Relaxed structures from a DFT study of B at the coincidence interface of Ru(0001) with Si-terminated 3C-SiC(111)

They can include metastable forms and reference structures, such as a clean host or a free molecule. Learned potentials proposed many of the starting structures, and made any amorphous part.

A periodic cell (BC36Ru84Si36), relaxed in r2SCAN with the first 30 atoms held:
157
Lattice="8.1126 4.6838 0 -8.1126 4.6838 0 0 0 25.0647" pbc="T T T"
Si 0.049 0.054 21.236
Si -2.673 1.611 21.236
Si 2.736 1.611 21.236
Si -5.365 3.158 21.236
Si 0.044 3.159 21.236
Si 5.453 3.158 21.236
Si -2.655 4.737 21.236
Si 2.754 4.737 21.236
Si 0.032 6.295 21.236
C 0.943 1.608 21.711
C -1.761 6.291 21.711
C 3.647 6.291 21.711
C -1.761 3.169 21.886
C 3.648 3.169 21.886
C -4.466 4.73 21.921
C 0.943 4.73 21.921
C 6.351 4.73 21.921
C 0.943 7.853 21.886
Ru -1.768 1.61 23.75
Ru 0.943 1.608 23.803
Ru -5.817 3.943 23.75
Ru -0.408 3.943 23.75
Ru 5 3.943 23.75
Ru -3.108 3.953 23.75
Ru 2.301 3.953 23.75
Ru -4.472 6.295 23.75
Ru -1.761 6.291 23.803
Ru 0.937 6.294 23.75
Ru 3.647 6.291 23.803
Ru -0.404 8.637 23.75
Ru -3.104 2.396 0.763
Ru -0.419 2.393 0.763
Ru 2.304 2.396 0.763
Ru -7.167 4.721 0.764
Ru -4.464 4.731 0.771
Ru -1.759 4.719 0.764
Ru 0.943 4.731 0.771
Ru 3.649 4.721 0.764
Ru 6.352 4.732 0.771
Ru -3.122 7.076 0.764
Ru -0.401 7.08 0.763
Ru 2.286 7.076 0.764
Ru -1.761 1.608 2.895
Ru 0.944 1.608 2.905
Ru -5.819 3.947 2.888
Ru -0.409 3.949 2.896
Ru 4.997 3.948 2.887
Ru -3.113 3.952 2.894
Ru 2.298 3.951 2.886
Ru -4.466 6.294 2.887
Ru -1.761 6.292 2.905
Ru 0.942 6.294 2.888
Ru 3.647 6.291 2.905
Ru -0.406 8.634 2.887
Ru -3.121 2.383 5.027
Ru -0.399 2.387 5.028
Ru 2.3 2.391 5.03
Ru -7.169 4.727 5.03
Ru -4.482 4.742 5.022
Ru -1.762 4.74 5.029
Ru 0.963 4.742 5.023
Ru 3.647 4.727 5.03
Ru 6.353 4.71 5.022
Ru -3.115 7.077 5.03
Ru -0.405 7.075 5.03
Ru 2.294 7.077 5.03
Ru -1.755 1.503 7.133
Ru -3.209 3.996 7.133
Ru -0.317 4.011 7.136
Ru 0.964 1.595 7.18
Ru 2.298 3.948 7.188
Ru -5.823 3.959 7.189
Ru 4.998 3.952 7.189
Ru -4.463 6.295 7.187
Ru -1.761 6.318 7.18
Ru 0.954 6.296 7.188
Ru 3.625 6.28 7.181
Ru -0.411 8.624 7.188
B -1.759 3.171 8.273
Ru 2.297 2.373 9.313
Ru -7.169 4.74 9.317
Ru -4.486 4.747 9.313
Ru 0.971 4.746 9.314
Ru 3.633 4.739 9.315
Ru 6.353 4.705 9.313
Ru -3.099 7.084 9.313
Ru -0.416 7.069 9.317
Ru 2.303 7.07 9.318
Ru -3.217 2.319 9.392
Ru -0.293 2.335 9.393
Ru -1.771 4.859 9.393
Ru -1.789 1.579 11.389
Ru -5.794 3.923 11.375
Ru -0.367 3.942 11.389
Ru 5.018 3.93 11.378
Ru -3.124 3.992 11.389
Ru 2.305 3.977 11.378
Ru -4.492 6.289 11.378
Ru 0.908 6.289 11.375
Ru -0.395 8.668 11.376
Ru 0.953 1.607 11.592
Ru -1.759 6.304 11.591
Ru 3.641 6.29 11.592
Si -2.609 1.603 13.682
Si -5.393 3.222 13.68
Si 0.016 3.217 13.682
Si 5.423 3.227 13.682
Si -8.107 4.681 13.68
Si -2.695 4.684 13.682
Si 2.706 4.678 13.682
Si -5.304 6.283 13.682
Si 0.099 6.285 13.68
C 0.945 1.604 14.224
C -1.762 6.295 14.224
C 3.642 6.289 14.223
C -1.762 3.168 14.375
C 3.646 3.168 14.375
C -4.465 4.728 14.389
C 0.939 4.728 14.389
C 6.35 4.732 14.389
C 0.942 7.852 14.374
Si 0.944 1.606 16.18
Si -1.762 3.168 16.236
Si 3.646 3.168 16.237
Si -4.465 4.728 16.243
Si 0.941 4.729 16.243
Si 6.351 4.731 16.243
Si -1.762 6.293 16.18
Si 3.644 6.29 16.18
Si 0.942 7.852 16.236
C -0.845 1.609 16.835
C -3.571 3.154 16.835
C 1.838 3.155 16.835
C -6.277 4.741 16.835
C -0.87 4.742 16.835
C 4.539 4.741 16.835
C -3.551 6.292 16.835
C 1.857 6.292 16.835
C -0.867 7.84 16.835
Si -0.849 1.609 18.724
Si -3.569 3.159 18.724
Si 1.839 3.159 18.724
Si -6.274 4.738 18.724
Si -0.867 4.739 18.724
Si 4.542 4.738 18.724
Si -3.554 6.292 18.724
Si 1.854 6.292 18.724
Si -0.865 7.844 18.724
C 0.03 0.031 19.338
C -2.644 1.605 19.338
C 2.764 1.605 19.338
C -5.374 3.186 19.338
C 0.034 3.187 19.338
C 5.442 3.186 19.338
C -2.675 4.715 19.338
C 2.734 4.715 19.338
C 0.06 6.289 19.338

A slab (BC36Ru84Si36, net moment 5.8 μB), relaxed in r2SCAN with the first 30 atoms held:
157
Lattice="8.1126 4.6838 0 -8.1126 4.6838 0 0 0 35.72" pbc="T T F"
Si 0.049 0.054 14.022
Si -2.673 1.611 14.022
Si 2.736 1.611 14.022
Si -5.365 3.158 14.022
Si 0.044 3.159 14.022
Si 5.453 3.158 14.022
Si -2.655 4.737 14.022
Si 2.754 4.737 14.022
Si 0.032 6.295 14.022
C 0.943 1.608 14.496
C -1.761 6.291 14.496
C 3.647 6.291 14.496
C -1.761 3.169 14.671
C 3.648 3.169 14.671
C -4.466 4.73 14.707
C 0.943 4.73 14.707
C 6.351 4.73 14.707
C 0.943 7.853 14.671
Ru -1.768 1.61 16.535
Ru -5.817 3.943 16.535
Ru -0.408 3.943 16.535
Ru 5 3.943 16.535
Ru -3.108 3.953 16.535
Ru 2.301 3.953 16.535
Ru -4.472 6.295 16.535
Ru 0.937 6.294 16.535
Ru -0.404 8.637 16.535
Ru 0.943 1.608 16.589
Ru -1.761 6.291 16.589
Ru 3.647 6.291 16.589
B 0.943 4.73 5.531
Si 0.039 0.045 6.478
Si -2.66 1.606 6.478
Si 2.748 1.605 6.473
Si -5.365 3.173 6.473
Si 0.073 3.224 6.5
Si 5.451 3.172 6.478
Si -2.666 4.729 6.473
Si 2.682 4.73 6.5
Si 0.074 6.236 6.5
C 0.943 1.622 7.055
C -1.748 3.176 7.06
C 3.634 3.176 7.06
C -4.465 4.73 7.08
C 6.352 4.73 7.083
C -1.748 6.284 7.055
C 3.635 6.284 7.055
C 0.943 7.838 7.06
C 0.943 4.73 7.322
Si 0.945 1.615 8.978
Si -1.756 3.174 8.984
Si 3.64 3.171 8.984
Si -4.465 4.73 8.985
Si 6.352 4.73 8.99
Si -1.756 6.287 8.978
Si 3.641 6.289 8.978
Si 0.945 7.846 8.984
Si 0.943 4.73 9.106
C -0.855 1.61 9.594
C -3.564 3.163 9.588
C 1.85 3.152 9.637
C -6.273 4.733 9.588
C -0.877 4.734 9.637
C 4.544 4.733 9.594
C -3.559 6.294 9.588
C 1.856 6.305 9.637
C -0.86 7.847 9.594
Si -0.856 1.609 11.499
Si -3.565 3.165 11.497
Si 1.849 3.155 11.52
Si -6.27 4.733 11.497
Si -0.874 4.733 11.52
Si 4.545 4.733 11.499
Si -3.56 6.292 11.497
Si 1.854 6.302 11.52
Si -0.86 7.848 11.499
C 0.032 0.034 12.109
C -2.647 1.605 12.109
C 2.765 1.599 12.119
C -5.369 3.19 12.119
C 0.035 3.183 12.118
C 5.444 3.183 12.109
C -2.68 4.717 12.119
C 2.737 4.717 12.118
C 0.057 6.29 12.118
Ru -3.105 2.395 18.617
Ru -0.42 2.392 18.618
Ru 2.304 2.395 18.617
Ru -7.168 4.718 18.618
Ru -4.466 4.73 18.621
Ru -1.759 4.718 18.618
Ru 0.943 4.73 18.62
Ru 3.649 4.718 18.618
Ru 6.351 4.73 18.62
Ru -3.124 7.076 18.618
Ru -0.4 7.079 18.617
Ru 2.284 7.076 18.618
Ru -1.762 1.606 20.745
Ru -5.82 3.948 20.746
Ru -3.115 3.948 20.745
Ru -0.412 3.948 20.746
Ru 2.293 3.948 20.745
Ru 4.997 3.948 20.746
Ru -4.466 6.29 20.746
Ru 0.942 6.29 20.745
Ru -0.411 8.632 20.745
Ru 0.941 1.606 20.759
Ru -1.763 6.29 20.759
Ru 3.645 6.29 20.759
Ru -3.114 2.387 22.89
Ru -0.416 2.388 22.89
Ru 2.295 2.387 22.89
Ru -7.173 4.724 22.89
Ru -4.469 4.727 22.896
Ru -1.765 4.724 22.89
Ru 0.94 4.727 22.895
Ru 3.643 4.724 22.89
Ru 6.348 4.727 22.895
Ru -3.12 7.071 22.89
Ru -0.409 7.071 22.89
Ru 2.289 7.071 22.89
Ru -1.765 1.605 25.027
Ru 0.939 1.605 25.026
Ru -5.822 3.946 25.027
Ru -3.116 3.946 25.027
Ru -0.413 3.946 25.027
Ru 2.292 3.946 25.027
Ru 4.995 3.946 25.027
Ru -4.469 6.289 25.027
Ru -1.765 6.288 25.026
Ru 0.939 6.289 25.027
Ru 3.643 6.288 25.026
Ru -0.412 8.63 25.027
Ru -3.116 2.385 27.163
Ru -0.411 2.386 27.163
Ru 2.292 2.385 27.163
Ru -7.172 4.728 27.163
Ru -4.467 4.728 27.165
Ru -1.764 4.728 27.163
Ru 0.941 4.728 27.165
Ru 3.644 4.728 27.163
Ru 6.349 4.728 27.165
Ru -3.116 7.07 27.163
Ru -0.412 7.069 27.163
Ru 2.293 7.07 27.163
Ru -1.763 1.606 29.208
Ru 0.94 1.605 29.211
Ru -5.821 3.947 29.209
Ru -3.115 3.946 29.208
Ru -0.412 3.947 29.209
Ru 2.293 3.946 29.208
Ru 4.996 3.947 29.209
Ru -4.467 6.289 29.208
Ru -1.764 6.289 29.211
Ru 0.941 6.289 29.208
Ru 3.644 6.289 29.211
Ru -0.411 8.63 29.208

A slab (BC36Ru84Si36, net moment 8.7 μB), relaxed in r2SCAN with the first 30 atoms held:
157
Lattice="8.1126 4.6838 0 -8.1126 4.6838 0 0 0 35.72" pbc="T T F"
Si 0.049 0.054 14.022
Si -2.673 1.611 14.022
Si 2.736 1.611 14.022
Si -5.365 3.158 14.022
Si 0.044 3.159 14.022
Si 5.453 3.158 14.022
Si -2.655 4.737 14.022
Si 2.754 4.737 14.022
Si 0.032 6.295 14.022
C 0.943 1.608 14.496
C -1.761 6.291 14.496
C 3.647 6.291 14.496
C -1.761 3.169 14.671
C 3.648 3.169 14.671
C -4.466 4.73 14.707
C 0.943 4.73 14.707
C 6.351 4.73 14.707
C 0.943 7.853 14.671
Ru -1.768 1.61 16.535
Ru -5.817 3.943 16.535
Ru -0.408 3.943 16.535
Ru 5 3.943 16.535
Ru -3.108 3.953 16.535
Ru 2.301 3.953 16.535
Ru -4.472 6.295 16.535
Ru 0.937 6.294 16.535
Ru -0.404 8.637 16.535
Ru 0.943 1.608 16.589
Ru -1.761 6.291 16.589
Ru 3.647 6.291 16.589
Si 0.041 0.045 6.496
Si -2.661 1.607 6.496
Si 2.747 1.607 6.496
Si -5.367 3.17 6.496
Si 0.041 3.17 6.496
Si 5.45 3.17 6.496
Si -2.663 4.729 6.496
Si 2.745 4.729 6.496
Si 0.043 6.291 6.496
C 0.943 1.608 7.087
C -1.761 3.169 7.092
C 3.647 3.169 7.092
C -4.465 4.73 7.093
C 0.943 4.73 7.093
C 6.352 4.73 7.093
C -1.761 6.292 7.087
C 3.647 6.291 7.087
C 0.943 7.853 7.092
Si 0.943 1.608 8.992
Si -1.761 3.169 8.998
Si 3.647 3.169 8.998
Si -4.465 4.73 8.999
Si 0.943 4.73 8.999
Si 6.352 4.73 8.999
Si -1.761 6.292 8.992
Si 3.647 6.291 8.992
Si 0.943 7.853 8.998
C -0.856 1.608 9.605
C -3.565 3.165 9.605
C 1.843 3.165 9.605
C -6.27 4.733 9.605
C -0.862 4.733 9.605
C 4.546 4.733 9.605
C -3.56 6.292 9.605
C 1.849 6.292 9.605
C -0.861 7.849 9.605
Si -0.856 1.608 11.506
Si -3.565 3.166 11.505
Si 1.843 3.166 11.505
Si -6.27 4.733 11.506
Si -0.862 4.733 11.506
Si 4.547 4.733 11.506
Si -3.56 6.292 11.506
Si 1.848 6.292 11.506
Si -0.861 7.85 11.506
C 0.032 0.034 12.114
C -2.647 1.605 12.114
C 2.761 1.605 12.114
C -5.372 3.183 12.114
C 0.036 3.184 12.114
C 5.444 3.183 12.114
C -2.672 4.718 12.114
C 2.736 4.718 12.114
C 0.058 6.289 12.114
Ru -3.103 2.396 18.618
Ru -0.42 2.393 18.617
Ru 2.304 2.396 18.617
Ru -7.168 4.717 18.619
Ru -4.465 4.731 18.62
Ru -1.759 4.718 18.618
Ru 0.943 4.731 18.613
Ru 3.649 4.718 18.618
Ru 6.351 4.731 18.62
Ru -3.126 7.077 18.618
Ru -0.4 7.079 18.617
Ru 2.284 7.076 18.617
Ru -1.763 1.608 20.745
Ru -5.821 3.949 20.745
Ru -3.114 3.947 20.744
Ru 4.997 3.947 20.746
Ru -4.465 6.292 20.745
Ru -0.41 8.632 20.744
Ru 0.941 1.607 20.755
Ru -0.41 3.949 20.752
Ru 2.292 3.95 20.75
Ru -1.762 6.29 20.755
Ru 0.942 6.289 20.751
Ru 3.645 6.29 20.755
Ru -3.113 2.388 22.886
Ru -0.415 2.388 22.893
Ru 2.294 2.388 22.894
Ru -7.173 4.723 22.886
Ru -4.469 4.728 22.89
Ru -1.765 4.725 22.893
Ru 0.94 4.728 22.896
Ru 3.643 4.725 22.894
Ru 6.348 4.728 22.89
Ru -3.121 7.073 22.886
Ru -0.409 7.071 22.894
Ru 2.288 7.071 22.894
Ru -1.763 1.608 25.024
Ru 0.94 1.607 25.013
Ru -5.821 3.945 25.025
Ru -3.114 3.948 25.024
Ru -0.412 3.947 25.036
Ru 2.292 3.947 25.035
Ru 4.994 3.948 25.025
Ru -4.47 6.291 25.025
Ru -1.764 6.289 25.013
Ru 0.939 6.29 25.035
Ru 3.643 6.289 25.013
Ru -0.411 8.63 25.024
Ru -3.111 2.389 27.16
Ru -0.409 2.381 27.163
Ru 2.291 2.381 27.162
Ru -7.172 4.725 27.161
Ru -4.467 4.729 27.154
Ru -1.768 4.733 27.163
Ru 0.941 4.729 27.167
Ru 3.649 4.734 27.163
Ru 6.35 4.729 27.154
Ru -3.119 7.073 27.161
Ru -0.418 7.072 27.162
Ru 2.3 7.072 27.163
Ru -1.768 1.61 29.209
Ru 0.94 1.566 29.207
Ru -3.115 3.942 29.209
Ru 4.995 3.942 29.209
Ru -5.826 3.95 29.209
Ru -4.463 6.294 29.21
Ru -1.799 6.31 29.207
Ru 3.68 6.31 29.207
Ru -0.406 8.634 29.21
Ru -0.502 3.896 29.266
Ru 2.382 3.896 29.267
Ru 0.941 6.393 29.267
B 0.942 4.729 30.386

A slab (BC36Ru84Si36, net moment 5.7 μB), relaxed in r2SCAN with the first 30 atoms held:
157
Lattice="8.1126 4.6838 0 -8.1126 4.6838 0 0 0 35.72" pbc="T T F"
Si 0.049 0.054 14.022
Si -2.673 1.611 14.022
Si 2.736 1.611 14.022
Si -5.365 3.158 14.022
Si 0.044 3.159 14.022
Si 5.453 3.158 14.022
Si -2.655 4.737 14.022
Si 2.754 4.737 14.022
Si 0.032 6.295 14.022
C 0.943 1.608 14.496
C -1.761 6.291 14.496
C 3.647 6.291 14.496
C -1.761 3.169 14.671
C 3.648 3.169 14.671
C -4.466 4.73 14.707
C 0.943 4.73 14.707
C 6.351 4.73 14.707
C 0.943 7.853 14.671
Ru -1.768 1.61 16.535
Ru -5.817 3.943 16.535
Ru -0.408 3.943 16.535
Ru 5 3.943 16.535
Ru -3.108 3.953 16.535
Ru 2.301 3.953 16.535
Ru -4.472 6.295 16.535
Ru 0.937 6.294 16.535
Ru -0.404 8.637 16.535
Ru 0.943 1.608 16.589
Ru -1.761 6.291 16.589
Ru 3.647 6.291 16.589
Si 6.232 4.937 5.143
Si -0.004 0.061 6.537
Si 2.751 1.6 6.486
Si -5.318 3.146 6.499
Si 0.003 3.141 6.503
Si 5.459 3.216 6.537
Si -2.667 4.675 6.499
Si 2.789 4.748 6.503
Si 0.046 6.285 6.478
B -2.657 1.599 6.824
C 0.943 1.6 7.076
C -1.824 3.046 7.073
C 3.653 3.165 7.081
C -4.464 4.728 7.092
C 0.948 4.722 7.073
C -1.761 6.294 7.064
C 3.785 6.284 7.069
C 0.941 7.854 7.069
C 6.274 4.865 7.22
Si 0.942 1.605 8.992
Si -1.767 3.155 8.986
Si 3.65 3.169 8.998
Si -4.463 4.726 8.999
Si 0.944 4.728 8.983
Si -1.761 6.292 8.981
Si 3.662 6.289 8.98
Si 0.942 7.853 8.987
Si 6.341 4.748 9.059
C -0.849 1.615 9.632
C -3.565 3.164 9.611
C 1.844 3.164 9.597
C -6.271 4.731 9.602
C -0.864 4.73 9.586
C 4.537 4.731 9.632
C -3.558 6.291 9.602
C 1.852 6.292 9.586
C -0.863 7.851 9.605
Si -0.852 1.613 11.518
Si -3.565 3.165 11.506
Si 1.843 3.166 11.502
Si -6.271 4.732 11.504
Si -0.863 4.732 11.496
Si 4.54 4.732 11.518
Si -3.559 6.291 11.504
Si 1.849 6.292 11.496
Si -0.86 7.848 11.507
C 0.033 0.033 12.117
C -2.647 1.605 12.119
C 2.761 1.605 12.111
C -5.373 3.182 12.113
C 0.038 3.188 12.116
C 5.444 3.182 12.117
C -2.671 4.718 12.113
C 2.731 4.718 12.116
C 0.058 6.287 12.109
Ru -3.105 2.395 18.617
Ru -0.421 2.392 18.618
Ru 2.304 2.395 18.617
Ru -7.168 4.718 18.618
Ru -4.466 4.73 18.62
Ru -1.759 4.718 18.618
Ru 0.942 4.73 18.62
Ru 3.649 4.718 18.618
Ru 6.351 4.73 18.62
Ru -3.125 7.076 18.618
Ru -0.401 7.079 18.617
Ru 2.284 7.076 18.618
Ru -1.763 1.607 20.746
Ru -5.82 3.948 20.746
Ru -3.115 3.948 20.745
Ru -0.412 3.948 20.746
Ru 2.293 3.948 20.745
Ru 4.996 3.948 20.746
Ru -4.467 6.29 20.745
Ru 0.942 6.29 20.746
Ru -0.411 8.632 20.745
Ru 0.941 1.606 20.759
Ru -1.764 6.29 20.759
Ru 3.645 6.29 20.759
Ru -3.114 2.388 22.89
Ru -0.415 2.388 22.89
Ru 2.295 2.388 22.89
Ru -7.173 4.724 22.89
Ru -4.469 4.728 22.896
Ru -1.765 4.724 22.89
Ru 0.94 4.728 22.896
Ru 3.644 4.724 22.89
Ru 6.348 4.728 22.896
Ru -3.119 7.072 22.89
Ru -0.409 7.072 22.89
Ru 2.289 7.072 22.89
Ru -1.764 1.607 25.027
Ru 0.94 1.605 25.026
Ru -5.821 3.947 25.027
Ru -3.115 3.948 25.027
Ru -0.412 3.947 25.027
Ru 2.293 3.947 25.027
Ru 4.996 3.947 25.027
Ru -4.468 6.291 25.027
Ru -1.764 6.289 25.026
Ru 0.94 6.291 25.027
Ru 3.644 6.289 25.026
Ru -0.411 8.631 25.027
Ru -3.115 2.387 27.163
Ru -0.41 2.387 27.163
Ru 2.294 2.387 27.163
Ru -7.17 4.729 27.163
Ru -4.466 4.73 27.166
Ru -1.762 4.729 27.163
Ru 0.942 4.73 27.166
Ru 3.646 4.729 27.163
Ru 6.351 4.73 27.166
Ru -3.114 7.071 27.163
Ru -0.41 7.071 27.163
Ru 2.295 7.071 27.163
Ru -1.762 1.608 29.209
Ru 0.942 1.606 29.211
Ru -5.818 3.948 29.209
Ru -3.113 3.948 29.209
Ru -0.41 3.948 29.209
Ru 2.295 3.948 29.209
Ru 4.998 3.948 29.209
Ru -4.466 6.292 29.209
Ru -1.762 6.29 29.211
Ru 0.943 6.292 29.209
Ru 3.647 6.29 29.211
Ru -0.409 8.632 29.209
